Relaxed structures: Pm-3m LaZn(111) on I41/amd CaCrO4(110)

4 cells of LaZn(111) on 3 of CaCrO4(110), with [1-10] along [1-10]; the film is strained by +2.5% and −3.4% in the plane and +0.5% along its normal. The learned potential PET-MAD placed the film on the substrate, for up to three pairs of terminations. DFT then relaxed up to 6 Å on each side of the interface, with the rest of the substrate held and the rest of the film rigid, and the same atoms of each slab alone.

The interface (24 Ca, 24 Cr, 24 La, 96 O and 24 Zn atoms), relaxed in r2SCAN+rVV10:
192
Lattice="-8.7021 5.3339 0 -0.553 -10.6678 0 0 0 46.08" pbc="T T F"
O -1.772 -9.353 6.602
O -2.043 -6.659 6.593
O -4.488 -4.019 6.602
O -4.759 -1.325 6.593
O -7.205 1.315 6.602
O -7.476 4.009 6.593
Cr -1.913 -8.004 7.494
Cr -4.629 -2.67 7.494
Cr -7.346 2.664 7.494
Ca -6.267 -5.335 7.67
Ca -0.281 -5.335 7.67
Ca -2.997 -0.001 7.67
O -3.272 -8.317 8.406
O -0.566 -7.688 8.42
O -5.988 -2.983 8.406
O -3.282 -2.354 8.42
O -8.705 2.351 8.406
O -5.999 2.98 8.42
O -4.588 -5.687 9.198
O -7.947 -4.978 9.189
O -1.961 -4.978 9.189
O -7.304 -0.353 9.198
O -1.318 -0.353 9.198
O -4.677 0.356 9.189
Cr -3.271 -5.334 10.108
Ca -7.622 -2.667 10.069
Ca -1.636 -2.667 10.069
Cr -5.987 0 10.108
Cr -0.001 0 10.108
Ca -4.352 2.667 10.069
O -0.802 -9.339 11.026
O -3.015 -6.664 11.021
O -3.518 -4.006 11.026
O -5.731 -1.331 11.021
O -6.235 1.328 11.026
O -8.447 4.003 11.021
O -6 -6.662 11.714
O -6.525 -4.008 11.711
O -0.539 -4.008 11.711
O -8.716 -1.328 11.714
O -2.73 -1.328 11.714
O -3.255 1.326 11.711
Ca -1.911 -8.001 12.635
Cr -6.262 -5.334 12.635
Cr -0.276 -5.334 12.635
Ca -4.628 -2.667 12.635
Cr -2.993 0 12.635
Ca -7.344 2.667 12.635
O -7.579 -5.711 13.56
O -1.593 -5.711 13.56
O -4.945 -4.957 13.56
O -4.31 -0.377 13.56
O -7.662 0.377 13.56
O -1.676 0.377 13.56
O -3.587 -7.624 14.26
O -8.937 -3.044 14.26
O -2.952 -3.044 14.26
O -6.303 -2.29 14.26
O -0.318 -2.29 14.26
O -5.668 2.29 14.26
Ca -3.269 -5.334 15.186
Cr -7.621 -2.667 15.186
Cr -1.635 -2.667 15.186
Ca -5.986 0 15.186
Ca 0 0 15.186
Cr -4.351 2.667 15.186
O -5.166 -6.656 16.112
O -7.359 -4.011 16.112
O -1.373 -4.011 16.112
O -7.882 -1.322 16.112
O -1.897 -1.322 16.112
O -4.089 1.322 16.112
O -1.649 -9.345 16.812
O -2.173 -6.656 16.812
O -4.366 -4.012 16.812
O -4.89 -1.322 16.812
O -7.082 1.322 16.812
O -7.606 4.011 16.812
Cr -1.911 -8.001 17.738
Ca -6.262 -5.334 17.738
Ca -0.276 -5.334 17.738
Cr -4.628 -2.667 17.738
Ca -2.993 0 17.738
Cr -7.344 2.667 17.738
O -3.228 -8.378 18.664
O -0.594 -7.624 18.664
O -5.945 -3.044 18.664
O -3.311 -2.29 18.664
O -8.661 2.29 18.664
O -6.027 3.044 18.664
O -4.586 -5.711 19.364
O -7.938 -4.957 19.364
O -1.952 -4.957 19.364
O -7.303 -0.377 19.364
O -1.317 -0.377 19.364
O -4.669 0.377 19.364
Cr -3.269 -5.334 20.29
Ca -7.621 -2.667 20.29
Ca -1.635 -2.667 20.29
Cr -5.986 0 20.29
Cr 0 0 20.29
Ca -4.351 2.667 20.29
O -0.842 -9.348 21.236
O -3.021 -6.7 21.194
O -3.501 -3.993 21.211
O -8.458 3.986 21.194
O -6.168 1.36 21.301
O -5.67 -1.248 21.394
O -0.563 -3.893 21.889
O -8.599 -1.234 21.909
O -5.831 -6.683 22.033
O -6.479 -4.021 21.96
O -2.522 -1.626 22.421
O -3.281 1.086 22.413
Ca -4.565 -2.817 22.732
Ca -7.34 2.791 22.667
Ca -2.042 -8.004 22.805
Cr -0.33 -5.251 22.779
Cr -6.207 -5.342 22.914
Cr -2.656 -0.229 23.281
Ca -5.487 0.292 23.272
O -7.579 -5.828 23.739
O -1.669 -5.736 23.659
O -7.717 0.628 23.795
O -5.001 -4.815 23.991
O -8.891 -3.061 24.079
O -6.029 -1.982 24.449
O -1.475 0.376 24.381
O -3.812 -0.516 24.58
O -5.727 2.27 24.596
Cr -7.675 -2.3 24.831
O -3.435 -7.834 25.116
Ca -8.817 -5.245 25.475
Cr -5.094 -7.642 25.681
O -2.783 -3.621 25.661
Ca -2.234 -5.895 25.782
O -8.401 -0.99 25.944
O -7.33 -3.615 26.116
O -0.141 -2.134 26.066
La -7.43 1.224 26.102
La -5.042 -3.705 26.239
La -2.897 0.779 26.384
O -4.952 -6.084 26.64
Cr -1.572 -2.931 26.669
O -5.294 1.971 27.154
O -1.225 -9.671 27.384
O -0.859 -4.433 27.363
La -8.448 -2.394 27.743
Zn -2.657 -2.049 28.628
Zn -5.736 0.616 28.727
La -5.411 -7.001 28.781
Zn -2.481 -7.574 29.169
Zn -6.659 -4.33 29.309
La -0.593 0.079 29.431
La -1.189 -4.599 29.58
La -5.227 -1.923 30.104
Zn -3.584 0.868 30.351
Zn -4.14 -4.786 30.829
Zn -8.404 -2.355 30.917
Zn -7.827 3.122 31.035
La -6.579 0.485 31.815
La -2.63 -7.528 32.029
La -2.304 -1.993 32.024
La -7.021 -4.907 32.144
Zn -1.256 -10.19 33.066
Zn -5.607 -7.523 33.066
Zn -0.979 -4.856 33.066
Zn -5.331 -2.189 33.066
La -3.972 -4.856 34.15
La -8.323 -2.189 34.15
La -3.696 0.478 34.15
La -8.047 3.145 34.15
Zn -2.617 -7.534 35.27
Zn -6.968 -4.867 35.27
Zn -2.341 -2.2 35.27
Zn -6.692 0.467 35.27
La -0.998 -4.893 36.187
La -5.349 -2.226 36.187
La -0.721 0.441 36.187
La -5.072 3.108 36.187
Zn -3.986 -4.891 37.51
Zn -8.337 -2.224 37.51
Zn -3.709 0.443 37.51
Zn -8.06 3.11 37.51
La -2.663 -7.617 38.553
La -7.015 -4.95 38.553
La -2.387 -2.283 38.553
La -6.738 0.384 38.553
Zn -1.083 -5.035 39.087
Zn -5.434 -2.368 39.087
Zn -0.806 0.299 39.087
Zn -5.158 2.966 39.087

The strained slab of Pm-3m LaZn(111) alone (24 La and 24 Zn atoms), relaxed in r2SCAN+rVV10:
48
Lattice="-8.7021 5.3339 0 -0.553 -10.6678 0 0 0 25.6" pbc="T T F"
La -2.893 -4.722 7.163
La -7.245 -2.055 7.163
La -2.617 0.612 7.163
La -6.968 3.279 7.163
Zn -1.546 -7.399 8.101
Zn -5.897 -4.732 8.101
Zn -1.269 -2.065 8.101
Zn -5.62 0.602 8.101
La -4.616 -7.452 9.231
La -8.967 -4.785 9.231
La -4.339 -2.118 9.231
La -8.69 0.549 9.231
Zn -2.998 -4.807 10.256
Zn -7.348 -2.14 10.256
Zn -2.721 0.527 10.256
Zn -7.072 3.194 10.256
La -1.652 -7.509 11.324
La -6.003 -4.842 11.324
La -1.375 -2.175 11.324
La -5.727 0.492 11.324
Zn -4.657 -7.541 12.383
Zn -9.008 -4.874 12.383
Zn -4.381 -2.207 12.383
Zn -8.732 0.46 12.383
La -3.023 -4.874 13.467
La -7.374 -2.207 13.467
La -2.746 0.46 13.467
La -7.097 3.127 13.467
Zn -1.667 -7.552 14.587
Zn -6.018 -4.885 14.587
Zn -1.391 -2.218 14.587
Zn -5.742 0.449 14.587
La -4.676 -7.578 15.505
La -9.027 -4.911 15.505
La -4.399 -2.244 15.505
La -8.75 0.423 15.505
Zn -3.036 -4.909 16.828
Zn -7.387 -2.242 16.828
Zn -2.759 0.425 16.828
Zn -7.11 3.092 16.828
La -1.714 -7.635 17.871
La -6.065 -4.968 17.871
La -1.437 -2.301 17.871
La -5.788 0.366 17.871
Zn -4.761 -7.72 18.404
Zn -9.112 -5.053 18.404
Zn -4.484 -2.386 18.404
Zn -8.835 0.281 18.404

The interface (24 Ca, 24 Cr, 24 La, 96 O and 24 Zn atoms), relaxed in r2SCAN+rVV10:
192
Lattice="-8.7021 5.3339 0 -0.553 -10.6678 0 0 0 46.08" pbc="T T F"
O -1.772 -9.353 6.72
O -2.043 -6.659 6.71
O -4.488 -4.019 6.72
O -4.759 -1.325 6.71
O -7.205 1.315 6.72
O -7.476 4.009 6.71
Cr -1.913 -8.004 7.611
Cr -4.629 -2.67 7.611
Cr -7.346 2.664 7.611
Ca -6.267 -5.335 7.787
Ca -0.281 -5.335 7.787
Ca -2.997 -0.001 7.787
O -3.272 -8.317 8.523
O -0.566 -7.688 8.537
O -5.988 -2.983 8.523
O -3.282 -2.354 8.537
O -8.705 2.351 8.523
O -5.999 2.98 8.537
O -4.588 -5.687 9.316
O -7.947 -4.978 9.307
O -1.961 -4.978 9.307
O -7.304 -0.353 9.316
O -1.318 -0.353 9.316
O -4.677 0.356 9.307
Cr -3.271 -5.334 10.225
Ca -7.622 -2.667 10.187
Ca -1.636 -2.667 10.187
Cr -5.987 0 10.225
Cr -0.001 0 10.225
Ca -4.352 2.667 10.187
O -0.802 -9.339 11.143
O -3.015 -6.664 11.139
O -3.518 -4.006 11.143
O -5.731 -1.331 11.139
O -6.235 1.328 11.143
O -8.447 4.003 11.139
O -6 -6.662 11.831
O -6.525 -4.008 11.828
O -0.539 -4.008 11.828
O -8.716 -1.328 11.831
O -2.73 -1.328 11.831
O -3.255 1.326 11.828
Ca -1.911 -8.001 12.752
Cr -6.262 -5.334 12.752
Cr -0.276 -5.334 12.752
Ca -4.628 -2.667 12.752
Cr -2.993 0 12.752
Ca -7.344 2.667 12.752
O -7.579 -5.711 13.678
O -1.593 -5.711 13.678
O -4.945 -4.957 13.678
O -4.31 -0.377 13.678
O -7.662 0.377 13.678
O -1.676 0.377 13.678
O -3.587 -7.624 14.378
O -8.937 -3.044 14.378
O -2.952 -3.044 14.378
O -6.303 -2.29 14.378
O -0.318 -2.29 14.378
O -5.668 2.29 14.378
Ca -3.269 -5.334 15.304
Cr -7.621 -2.667 15.304
Cr -1.635 -2.667 15.304
Ca -5.986 0 15.304
Ca 0 0 15.304
Cr -4.351 2.667 15.304
O -5.166 -6.656 16.23
O -7.359 -4.011 16.23
O -1.373 -4.011 16.23
O -7.882 -1.322 16.23
O -1.897 -1.322 16.23
O -4.089 1.322 16.23
O -1.649 -9.345 16.929
O -2.173 -6.656 16.929
O -4.366 -4.012 16.929
O -4.89 -1.322 16.929
O -7.082 1.322 16.929
O -7.606 4.011 16.929
Cr -1.911 -8.001 17.855
Ca -6.262 -5.334 17.855
Ca -0.276 -5.334 17.855
Cr -4.628 -2.667 17.855
Ca -2.993 0 17.855
Cr -7.344 2.667 17.855
O -3.228 -8.378 18.781
O -0.594 -7.624 18.781
O -5.945 -3.044 18.781
O -3.311 -2.29 18.781
O -8.661 2.29 18.781
O -6.027 3.044 18.781
O -4.586 -5.711 19.481
O -7.938 -4.957 19.481
O -1.952 -4.957 19.481
O -7.303 -0.377 19.481
O -1.317 -0.377 19.481
O -4.669 0.377 19.481
Cr -3.269 -5.334 20.407
Ca -7.621 -2.667 20.407
Ca -1.635 -2.667 20.407
Cr -5.986 0 20.407
Cr 0 0 20.407
Ca -4.351 2.667 20.407
O -0.821 -9.311 21.293
O -3.013 -6.676 21.327
O -6.238 1.363 21.281
O -3.513 -4.006 21.363
O -5.772 -1.33 21.375
O -8.477 4.016 21.365
O -0.51 -3.985 21.893
O -8.738 -1.33 21.952
O -5.893 -6.772 22.214
O -3.475 1.419 22.341
O -6.575 -4.072 22.368
O -2.925 -1.361 22.413
Ca -4.724 -2.737 22.772
Cr -8.925 0.043 22.83
Ca -7.353 2.687 22.767
Ca -1.837 -7.903 22.92
Cr -6.191 -5.469 23.169
Cr -2.948 0.105 23.181
O -7.531 0.463 23.651
O -1.431 0.588 23.708
O -1.494 -5.616 23.855
O -7.406 -6.052 24.271
O -4.959 -5.117 24.36
O -0.287 -2.34 24.363
O -8.709 -2.872 24.525
O -5.81 -2.16 24.703
O -3.759 -0.023 24.798
Ca -0.56 -10.376 25.325
Cr -7.285 -2.689 25.325
Ca -6.161 0.08 25.276
Ca -3.005 -5.196 25.439
O -3.173 -7.451 25.496
Cr -3.488 1.682 25.623
O -5.204 2.162 25.663
Cr -0.455 -2.874 25.883
O -2.179 -3.223 26.107
La -6.136 -6.27 26.36
O -7.281 -4.122 26.461
O -8.008 1.345 26.498
O -1.97 0.933 26.589
O -7.48 -1.505 26.658
O -0.411 -1.426 26.85
La -2.817 -1.157 26.981
O -4.182 -5.815 27.618
Zn -4.885 1.408 27.827
La -2.647 -7.791 27.852
Zn -7.567 -3.37 28.265
La -7.734 -0.045 28.32
Zn -7.87 -5.474 29.656
Zn -5.918 2.868 29.662
La -4.651 -5.2 29.771
Zn -5.798 -2.241 29.815
Zn -1.264 0.242 29.818
Zn -3.151 -2.491 29.858
Zn -1.617 -5.229 29.999
La -4.294 0.355 30.657
La -0.155 -2.539 30.841
La -8.894 -2.601 30.919
Zn -3.308 -7.627 31.65
Zn -7.36 0.166 31.752
Zn -7.475 -5.162 32.112
Zn -3.02 -2.398 32.243
La -1.634 -5.162 33.024
La -5.985 -2.495 33.024
La -1.358 0.172 33.024
La -5.709 2.839 33.024
Zn -4.627 -5.162 34.108
Zn -8.978 -2.495 34.108
Zn -4.351 0.172 34.108
Zn -8.702 2.839 34.108
La -3.289 -7.867 35.147
La -7.64 -5.201 35.147
La -3.013 -2.534 35.147
La -7.364 0.133 35.147
Zn -1.664 -5.218 36.249
Zn -6.015 -2.551 36.249
Zn -1.387 0.116 36.249
Zn -5.739 2.783 36.249
La -4.678 -5.257 37.288
La -9.029 -2.59 37.288
La -4.402 0.077 37.288
La -8.753 2.744 37.288
Zn -3.348 -7.984 38.393
Zn -7.699 -5.317 38.393
Zn -3.071 -2.65 38.393
Zn -7.422 0.017 38.393
La -1.729 -5.352 39.297
La -6.08 -2.685 39.297
La -1.452 -0.018 39.297
La -5.803 2.649 39.297

The strained slab of Pm-3m LaZn(111) alone (24 La and 24 Zn atoms), relaxed in r2SCAN+rVV10:
48
Lattice="-8.7021 5.3339 0 -0.553 -10.6678 0 0 0 25.6" pbc="T T F"
Zn -4.59 -5.005 7.147
Zn -8.944 -2.322 7.148
Zn -4.319 0.334 7.147
Zn -8.673 3.017 7.153
La -3.285 -7.771 7.758
La -7.636 -5.09 7.755
La -3.015 -2.434 7.755
La -7.364 0.245 7.755
Zn -1.702 -5.154 8.757
Zn -6.053 -2.475 8.761
Zn -1.422 0.175 8.757
Zn -5.774 2.856 8.756
La -4.694 -5.127 10.087
La -9.047 -2.463 10.087
La -4.417 0.208 10.087
La -8.767 2.869 10.089
Zn -7.705 -5.151 10.948
Zn -3.077 -2.482 10.946
Zn -7.428 0.179 10.947
Zn -3.353 -7.815 10.951
La -1.725 -5.168 12.132
La -6.076 -2.501 12.132
La -1.448 0.166 12.132
La -5.799 2.833 12.132
Zn -4.718 -5.168 13.216
Zn -9.069 -2.501 13.216
Zn -4.441 0.166 13.216
Zn -8.792 2.833 13.216
La -3.38 -7.873 14.255
La -7.731 -5.206 14.255
La -3.103 -2.539 14.255
La -7.454 0.128 14.255
Zn -1.754 -5.224 15.356
Zn -6.105 -2.557 15.356
Zn -1.478 0.11 15.356
Zn -5.829 2.777 15.356
La -0.418 -7.93 16.395
La -4.769 -5.263 16.395
La -0.141 -2.596 16.395
La -4.492 0.071 16.395
Zn -3.438 -7.989 17.5
Zn -7.789 -5.322 17.5
Zn -3.162 -2.655 17.5
Zn -7.513 0.011 17.5
La -1.819 -5.358 18.405
La -6.17 -2.691 18.405
La -1.543 -0.024 18.405
La -5.894 2.643 18.405
